Relaxed structures from a DFT study of an adatom of Au on free-standing monolayer SnO

They can include metastable forms and reference structures, such as a clean host or a free molecule. Learned potentials proposed many of the starting structures, and made any amorphous part.

A slab (AuO50Sn50, charge +1), relaxed in rev-vdW-DF2:
101
Lattice="19.0771 0 0 0 19.0771 0 0 0 18" pbc="T T F"
Sn 17.116 2.072 6.935
Sn 17.334 16.991 6.94
Sn 13.325 1.798 7.088
Sn 1.912 2.125 7.091
Sn 13.357 17.031 7.097
Sn 1.982 17.198 7.09
Sn 9.591 1.772 7.224
Sn 5.765 1.978 7.221
Sn 5.871 5.645 7.19
Sn 9.682 5.651 7.182
Sn 1.87 5.781 7.187
Sn 13.299 5.785 7.183
Sn 16.995 5.877 7.193
Sn 1.954 9.384 7.218
Sn 5.813 9.436 7.171
Sn 9.548 9.626 7.171
Sn 13.281 9.708 7.218
Sn 1.981 13.2 7.192
Sn 17.317 13.213 7.196
Sn 5.628 13.366 7.183
Sn 13.366 13.409 7.18
Sn 9.411 13.495 7.184
Sn 9.422 17.171 7.228
Sn 5.608 17.283 7.22
Sn 17.114 9.557 7.261
O 17.246 19.066 7.85
O 15.479 17.072 8.14
O 1.834 0.197 8.228
O 15.297 1.802 8.21
O 18.946 2.032 8.194
O 13.36 3.703 8.194
O 17.007 3.902 8.242
O 3.874 5.686 8.248
O 1.945 15.257 8.184
O 11.454 17.104 8.24
O 3.767 2.073 8.29
O 18.924 5.805 8.301
O 9.642 7.639 8.25
O 13.252 7.764 8.301
O 5.724 11.384 8.282
O 9.447 11.608 8.327
O 15.374 13.362 8.295
O 11.38 13.513 8.269
O 17.383 15.171 8.263
O 5.543 15.343 8.322
O 0.076 17.222 8.261
O 13.49 18.877 8.332
O 5.628 0.13 8.445
O 11.552 1.689 8.374
O 7.693 1.871 8.386
O 9.711 3.671 8.351
O 1.8 3.925 8.403
O 7.84 5.622 8.374
O 5.896 7.5 8.38
O 0.001 9.435 8.36
O 3.93 9.356 8.351
O 7.7 9.529 8.408
O 11.38 9.716 8.433
O 15.157 9.674 8.421
O 2.003 11.249 8.382
O 7.472 13.451 8.387
O 13.451 15.276 8.426
O 7.468 17.236 8.399
O 3.694 17.317 8.444
O 5.825 3.82 8.493
O 11.519 5.688 8.491
O 15.087 5.786 8.47
O 1.923 7.542 8.516
O 17.001 7.702 8.484
O 17.235 11.406 8.502
O 13.299 11.628 8.455
O 0.164 13.224 8.45
O 3.789 13.279 8.477
O 9.4 15.348 8.489
O 9.529 18.978 8.515
Sn 15.434 18.97 9.141
Sn 19.015 0.094 9.151
Sn 3.715 0.166 9.543
Sn 11.551 3.706 9.538
Sn 15.185 3.786 9.471
Sn 3.817 3.893 9.546
Sn 18.927 3.903 9.475
Sn 7.779 7.581 9.535
Sn 7.583 11.484 9.532
Sn 0.125 15.226 9.482
Sn 15.427 15.239 9.468
Sn 3.732 15.28 9.543
Sn 11.419 15.295 9.543
Sn 7.572 0.018 9.626
Sn 7.779 3.77 9.588
Sn 3.93 7.518 9.557
Sn 19.015 7.61 9.601
Sn 11.427 7.71 9.552
Sn 15.098 7.735 9.607
Sn 0.101 11.319 9.611
Sn 3.889 11.303 9.557
Sn 15.249 11.535 9.604
Sn 11.35 11.623 9.555
Sn 7.458 15.319 9.586
Sn 11.505 18.925 9.56
Au 17.212 19.072 11.065

A slab (AuO50Sn50, net moment 1 μB), relaxed in rev-vdW-DF2:
101
Lattice="19.0771 0 0 0 19.0771 0 0 0 18" pbc="T T F"
Sn 17.185 17.177 7.031
Sn 17.363 2.004 7.206
Sn 16.989 13.265 7.208
Sn 1.988 16.986 7.202
Sn 13.29 17.359 7.204
Sn 1.969 1.878 7.28
Sn 5.583 1.859 7.316
Sn 9.386 1.908 7.327
Sn 13.401 1.955 7.281
Sn 9.459 5.617 7.293
Sn 13.386 5.574 7.316
Sn 5.643 5.809 7.294
Sn 1.94 5.883 7.328
Sn 13.328 9.395 7.327
Sn 9.648 9.473 7.293
Sn 5.82 9.645 7.293
Sn 1.865 9.667 7.318
Sn 1.853 13.283 7.28
Sn 5.865 13.333 7.325
Sn 9.686 13.417 7.316
Sn 13.314 13.411 7.282
Sn 5.741 17.049 7.349
Sn 9.502 17.278 7.35
Sn 17.274 5.76 7.351
Sn 17.046 9.49 7.352
O 17.316 0.011 8.21
O 17.055 15.267 8.206
O 0.008 17.047 8.223
O 15.286 17.308 8.214
O 15.457 1.957 8.329
O 18.884 13.293 8.345
O 13.331 15.461 8.34
O 1.955 18.901 8.321
O 11.389 1.943 8.352
O 1.973 3.888 8.359
O 5.564 3.851 8.393
O 11.402 5.539 8.407
O 9.548 7.507 8.448
O 3.862 9.708 8.39
O 9.721 11.434 8.396
O 13.305 11.403 8.352
O 3.86 13.288 8.351
O 13.413 0.135 8.518
O 0.148 1.881 8.514
O 7.417 1.896 8.516
O 17.378 3.848 8.489
O 15.343 5.618 8.467
O 7.516 5.722 8.475
O 13.333 7.418 8.503
O 1.924 7.84 8.529
O 5.747 7.769 8.463
O 7.778 9.555 8.468
O 18.974 9.62 8.463
O 16.956 11.408 8.478
O 7.839 13.361 8.503
O 15.138 13.403 8.517
O 1.853 15.112 8.498
O 9.64 15.369 8.485
O 3.821 16.956 8.487
O 11.434 17.378 8.466
O 5.61 18.972 8.466
O 9.423 0.094 8.593
O 3.742 1.852 8.604
O 13.411 3.726 8.603
O 9.375 3.756 8.558
O 0.112 5.844 8.572
O 3.796 5.893 8.562
O 17.154 7.623 8.585
O 11.489 9.393 8.576
O 15.137 9.421 8.589
O 1.837 11.505 8.604
O 5.889 11.492 8.57
O 11.536 13.439 8.598
O 5.817 15.145 8.587
O 7.616 17.161 8.563
Sn 15.456 0.011 9.494
Sn 18.902 15.256 9.496
Sn 15.278 15.448 9.496
Sn 0.014 18.91 9.494
Sn 7.648 7.639 9.64
Sn 7.504 0.006 9.718
Sn 11.445 0.133 9.664
Sn 11.393 3.739 9.659
Sn 15.398 3.747 9.653
Sn 0.15 3.837 9.666
Sn 7.455 3.82 9.665
Sn 3.768 3.871 9.658
Sn 11.428 7.452 9.663
Sn 15.224 7.507 9.718
Sn 0.018 7.744 9.72
Sn 3.848 7.816 9.666
Sn 7.82 11.448 9.664
Sn 11.514 11.417 9.659
Sn 15.119 11.438 9.667
Sn 3.862 11.5 9.657
Sn 18.931 11.494 9.654
Sn 3.807 15.109 9.663
Sn 7.738 15.243 9.717
Sn 11.526 15.415 9.653
Sn 3.741 18.939 9.651
Au 17.183 17.179 10.969

A slab (AuO50Sn50, charge -1), relaxed in r2SCAN+rVV10:
101
Lattice="18.7767 0 0 0 18.7767 0 0 0 18" pbc="T T F"
Sn 16.73 2.044 6.994
Sn 5.727 1.745 7.077
Sn 9.503 1.765 7.063
Sn 1.809 1.909 7.064
Sn 13.103 1.932 7.062
Sn 1.988 5.503 7.052
Sn 5.761 5.522 7.052
Sn 9.334 5.689 7.061
Sn 16.838 5.673 7.056
Sn 12.959 5.814 7.051
Sn 1.999 9.265 7.061
Sn 17.009 9.273 7.061
Sn 5.584 9.447 7.073
Sn 13.083 9.442 7.06
Sn 9.213 9.563 7.067
Sn 13.253 13.015 7.052
Sn 17.029 13.046 7.075
Sn 1.836 13.203 7.096
Sn 9.328 13.194 7.074
Sn 5.449 13.326 7.117
Sn 9.509 16.775 7.064
Sn 13.272 16.788 7.056
Sn 5.57 16.938 7.098
Sn 16.868 16.971 7.068
Sn 1.701 17.074 7.173
O 18.629 2.187 7.935
O 16.602 0.149 7.953
O 9.442 3.715 8.118
O 12.963 3.928 8.129
O 0.048 5.571 8.115
O 14.845 5.814 8.127
O 5.702 7.47 8.12
O 15.058 9.334 8.115
O 1.948 11.195 8.125
O 11.307 13.077 8.121
O 7.579 16.826 8.127
O 13.203 18.724 8.124
O 7.682 1.724 8.249
O 3.84 1.825 8.162
O 5.811 3.61 8.218
O 3.934 5.489 8.209
O 2.037 7.34 8.233
O 9.229 7.669 8.153
O 0.161 9.217 8.22
O 11.104 9.547 8.156
O 5.481 11.411 8.189
O 15.164 12.962 8.217
O 7.362 13.295 8.19
O 13.29 14.844 8.21
O 16.949 14.934 8.157
O 1.719 15.159 8.227
O 11.433 16.737 8.235
O 3.613 17.055 8.228
O 9.556 18.613 8.222
O 11.318 1.831 8.333
O 14.83 2.066 8.336
O 1.974 3.707 8.309
O 16.701 3.943 8.327
O 7.571 5.594 8.338
O 11.097 5.797 8.315
O 16.942 7.458 8.33
O 12.975 7.678 8.314
O 3.814 9.324 8.335
O 7.36 9.543 8.322
O 17.05 11.091 8.25
O 13.179 11.204 8.337
O 9.233 11.419 8.321
O 0.071 13.049 8.33
O 9.449 14.961 8.34
O 15.072 16.806 8.312
O 5.725 18.702 8.33
O 1.738 0.199 8.424
O 3.596 13.28 8.362
O 5.492 15.179 8.364
O 18.577 17.033 8.427
Sn 15.028 0.069 9.348
Sn 18.704 3.747 9.339
Sn 3.873 3.637 9.391
Sn 7.628 3.645 9.399
Sn 11.213 3.809 9.393
Sn 14.837 3.938 9.401
Sn 0.108 7.371 9.391
Sn 3.876 7.383 9.393
Sn 7.458 7.56 9.404
Sn 14.964 7.563 9.39
Sn 11.09 7.684 9.406
Sn 0.121 11.14 9.399
Sn 15.128 11.147 9.398
Sn 3.695 11.303 9.422
Sn 11.215 11.319 9.404
Sn 7.346 11.43 9.425
Sn 11.393 14.899 9.395
Sn 15.141 14.902 9.391
Sn 7.47 15.08 9.424
Sn 7.632 18.654 9.4
Sn 11.401 18.666 9.396
Sn 3.709 0.047 9.503
Sn 18.726 15.06 9.5
Sn 3.558 15.214 9.492
Sn 0.054 18.716 9.73
Au 1.762 17.021 11.006

A slab (AuO50Sn50, charge -1), relaxed in rev-vdW-DF2:
101
Lattice="19.0771 0 0 0 19.0771 0 0 0 18" pbc="T T F"
Sn 5.816 1.769 7.039
Sn 9.655 1.794 7.025
Sn 1.841 1.977 7.021
Sn 13.298 1.974 7.023
Sn 17.016 2.064 7.01
Sn 2.024 5.602 7.026
Sn 5.855 5.604 7.021
Sn 9.478 5.787 7.026
Sn 17.106 5.773 7.027
Sn 13.172 5.904 7.022
Sn 2.031 9.419 7.032
Sn 17.283 9.416 7.027
Sn 5.665 9.609 7.038
Sn 13.295 9.596 7.027
Sn 9.363 9.717 7.032
Sn 13.478 13.221 7.021
Sn 17.305 13.265 7.04
Sn 9.474 13.408 7.038
Sn 9.658 17.041 7.03
Sn 13.474 17.056 7.022
Sn 17.099 17.241 7.019
Sn 1.847 13.42 7.063
Sn 5.532 13.543 7.071
Sn 5.657 17.223 7.063
Sn 1.753 17.325 7.085
O 16.93 0.149 8.042
O 18.932 2.147 8.043
O 3.865 1.893 8.08
O 9.589 3.785 8.079
O 13.174 3.989 8.116
O 0.04 5.678 8.078
O 15.087 5.896 8.116
O 5.785 7.592 8.082
O 9.376 7.796 8.13
O 15.296 9.481 8.083
O 11.287 9.7 8.129
O 1.959 11.379 8.096
O 11.493 13.289 8.082
O 17.182 15.218 8.079
O 7.699 17.109 8.096
O 13.394 19.042 8.075
O 7.822 1.748 8.22
O 5.916 3.652 8.197
O 4.005 5.56 8.189
O 2.082 7.452 8.215
O 0.168 9.352 8.193
O 17.328 11.254 8.216
O 5.569 11.598 8.161
O 15.427 13.164 8.203
O 7.482 13.504 8.156
O 13.52 15.075 8.183
O 1.749 15.406 8.19
O 11.625 16.995 8.213
O 3.672 17.324 8.192
O 9.721 18.906 8.188
O 1.762 0.186 8.303
O 11.489 1.874 8.312
O 15.079 2.092 8.285
O 1.971 3.79 8.309
O 16.988 3.996 8.293
O 7.687 5.689 8.316
O 11.276 5.893 8.282
O 17.204 7.579 8.315
O 13.186 7.797 8.283
O 3.87 9.483 8.316
O 7.475 9.698 8.286
O 13.396 11.387 8.315
O 9.385 11.602 8.29
O 0.049 13.273 8.318
O 3.647 13.483 8.311
O 9.598 15.202 8.316
O 5.592 15.423 8.314
O 15.285 17.113 8.306
O 18.891 17.319 8.3
O 5.808 19.022 8.314
Sn 15.223 0.068 9.35
Sn 3.936 3.686 9.369
Sn 7.755 3.699 9.378
Sn 11.382 3.876 9.373
Sn 19.013 3.851 9.354
Sn 15.082 3.993 9.379
Sn 0.11 7.499 9.376
Sn 3.947 7.507 9.375
Sn 7.57 7.688 9.379
Sn 15.201 7.688 9.375
Sn 11.269 7.809 9.383
Sn 0.115 11.332 9.38
Sn 15.381 11.32 9.379
Sn 3.747 11.503 9.396
Sn 11.395 11.505 9.379
Sn 7.461 11.617 9.4
Sn 11.575 15.13 9.373
Sn 15.389 15.147 9.368
Sn 7.576 15.323 9.395
Sn 7.746 18.957 9.379
Sn 11.574 18.968 9.372
Sn 3.695 0.037 9.472
Sn 19.027 0.051 9.527
Sn 19.036 15.386 9.469
Sn 3.608 15.465 9.48
Au 1.716 17.363 10.99

A slab (AuO50Sn50, charge -2, net moment 1 μB), relaxed in r2SCAN+rVV10:
101
Lattice="18.7767 0 0 0 18.7767 0 0 0 18" pbc="T T F"
Sn 16.7 2.078 6.872
Sn 1.853 1.855 7.123
Sn 13.074 1.932 7.09
Sn 1.991 5.489 7.11
Sn 16.847 5.702 7.092
Sn 12.944 5.834 7.114
Sn 1.964 9.278 7.14
Sn 5.58 9.45 7.12
Sn 9.226 9.552 7.129
Sn 9.327 13.197 7.118
Sn 9.499 16.814 7.138
Sn 13.288 16.786 7.108
Sn 16.923 16.924 7.122
Sn 9.485 1.772 7.192
Sn 5.761 5.496 7.159
Sn 9.329 5.68 7.167
Sn 17.005 9.292 7.192
Sn 13.099 9.448 7.167
Sn 13.283 13.017 7.158
Sn 1.783 13.257 7.242
Sn 5.425 13.351 7.157
Sn 5.52 16.996 7.241
Sn 5.727 1.72 7.262
Sn 17.058 13.052 7.262
Sn 1.688 17.091 7.395
O 16.499 0.154 7.719
O 18.623 2.278 7.722
O 9.445 3.725 8.248
O 12.953 3.941 8.16
O 0.05 5.563 8.152
O 14.836 5.823 8.161
O 5.7 7.469 8.184
O 9.234 7.669 8.235
O 15.054 9.333 8.249
O 11.11 9.543 8.234
O 1.903 11.174 8.222
O 5.498 11.402 8.226
O 11.31 13.077 8.183
O 7.375 13.278 8.224
O 7.603 16.875 8.221
O 13.214 18.728 8.15
O 3.859 1.816 8.327
O 14.825 2.092 8.3
O 1.984 3.679 8.338
O 16.687 3.952 8.305
O 3.923 5.491 8.288
O 2.031 7.339 8.292
O 0.141 9.192 8.325
O 13.287 14.855 8.287
O 16.961 14.92 8.326
O 11.438 16.746 8.29
O 15.098 16.794 8.336
O 9.585 18.636 8.324
O 7.697 1.733 8.423
O 11.335 1.845 8.416
O 5.813 3.621 8.369
O 7.574 5.602 8.445
O 11.1 5.805 8.403
O 16.932 7.442 8.417
O 12.973 7.677 8.403
O 3.808 9.329 8.364
O 7.367 9.537 8.358
O 17.045 11.081 8.422
O 13.177 11.204 8.443
O 9.242 11.41 8.358
O 15.158 12.965 8.369
O 3.588 13.231 8.366
O 9.448 14.968 8.361
O 1.707 15.165 8.444
O 5.546 15.188 8.363
O 3.614 17.072 8.445
O 0.069 13.043 8.545
O 5.735 18.709 8.545
O 1.707 0.25 8.604
O 18.529 17.072 8.601
Sn 15.122 0.112 9.294
Sn 18.666 3.656 9.298
Sn 14.851 3.925 9.401
Sn 3.867 7.401 9.444
Sn 11.377 14.911 9.442
Sn 3.834 3.643 9.495
Sn 7.631 3.663 9.536
Sn 11.245 3.813 9.472
Sn 0.113 7.329 9.46
Sn 14.965 7.531 9.473
Sn 7.448 7.583 9.47
Sn 11.088 7.69 9.488
Sn 0.138 11.12 9.543
Sn 15.115 11.147 9.536
Sn 3.701 11.329 9.458
Sn 11.196 11.33 9.47
Sn 7.339 11.439 9.457
Sn 15.135 14.945 9.494
Sn 7.448 15.075 9.456
Sn 7.658 18.639 9.543
Sn 11.449 18.664 9.458
Sn 3.648 0.062 9.721
Sn 18.717 15.13 9.72
Sn 3.554 15.225 9.747
Sn 0.013 18.764 9.962
Au 1.76 17.015 11.128

A slab (AuO50Sn50, charge -2, net moment 1 μB), relaxed in rev-vdW-DF2:
101
Lattice="19.0771 0 0 0 19.0771 0 0 0 18" pbc="T T F"
Sn 2.048 13.236 6.901
Sn 1.938 9.632 7.026
Sn 17.055 9.714 7.029
Sn 17.059 13.343 6.968
Sn 17.288 1.785 7.148
Sn 1.773 1.877 7.112
Sn 9.546 1.928 7.104
Sn 5.475 1.982 7.095
Sn 9.612 5.502 7.068
Sn 13.473 5.618 7.066
Sn 5.645 5.693 7.074
Sn 1.786 5.901 7.08
Sn 17.165 5.858 7.075
Sn 5.902 9.399 7.058
Sn 9.587 9.392 7.089
Sn 13.197 9.563 7.058
Sn 5.917 13.331 7.084
Sn 9.499 13.44 7.131
Sn 13.147 13.496 7.135
Sn 1.902 16.964 7.07
Sn 5.659 17.241 7.07
Sn 9.467 17.393 7.116
Sn 13.603 1.786 7.152
Sn 17.265 16.944 7.183
Sn 13.395 17.195 7.176
O 0.028 12.866 7.477
O 7.461 1.996 8.116
O 17.233 3.889 8.127
O 7.638 5.543 8.14
O 3.981 9.483 8.12
O 19.028 9.704 8.07
O 9.531 11.389 8.129
O 1.888 18.97 8.125
O 5.522 0.104 8.247
O 11.59 1.879 8.158
O 1.771 3.982 8.174
O 11.573 5.504 8.205
O 3.7 5.853 8.21
O 9.63 7.36 8.209
O 13.311 7.568 8.154
O 17.062 7.855 8.222
O 15.048 9.642 8.199
O 5.988 11.293 8.157
O 13.082 11.497 8.19
O 15.011 13.387 8.207
O 2.06 14.99 8.169
O 5.837 15.325 8.156
O 9.436 15.469 8.195
O 13.572 3.715 8.279
O 5.521 3.869 8.319
O 15.322 5.783 8.305
O 18.989 5.957 8.303
O 5.817 7.514 8.308
O 1.865 7.825 8.301
O 7.801 9.324 8.341
O 2.13 11.452 8.266
O 16.961 11.543 8.285
O 4.161 13.24 8.286
O 13.13 15.38 8.335
O 0.101 16.938 8.334
O 15.325 17.023 8.344
O 3.797 17.087 8.269
O 7.544 17.4 8.28
O 11.352 17.38 8.254
O 17.295 18.892 8.298
O 9.465 0.206 8.41
O 15.493 1.837 8.378
O 0.003 1.933 8.389
O 3.586 1.987 8.365
O 9.581 3.69 8.406
O 11.37 9.42 8.372
O 7.712 13.382 8.43
O 11.242 13.463 8.442
O 17.225 15.015 8.399
O 13.488 19.031 8.411
Sn 0 11.669 9.242
Sn 7.474 0.17 9.433
Sn 11.602 3.691 9.432
Sn 7.539 3.767 9.414
Sn 15.437 3.794 9.444
Sn 3.61 3.924 9.437
Sn 19.033 3.902 9.413
Sn 7.724 7.418 9.424
Sn 11.492 7.455 9.407
Sn 3.816 7.7 9.407
Sn 15.192 7.74 9.388
Sn 18.995 7.902 9.398
Sn 7.738 11.35 9.435
Sn 4.01 11.373 9.375
Sn 15.065 11.542 9.39
Sn 3.853 15.146 9.389
Sn 7.602 15.405 9.437
Sn 3.648 19.026 9.426
Sn 11.497 0.091 9.477
Sn 11.323 11.446 9.454
Sn 11.307 15.44 9.481
Sn 15.327 15.204 9.581
Sn 0.042 18.796 9.58
Sn 15.476 18.891 9.598
Sn 0.029 15.208 9.763
Au 17.315 16.932 11.099
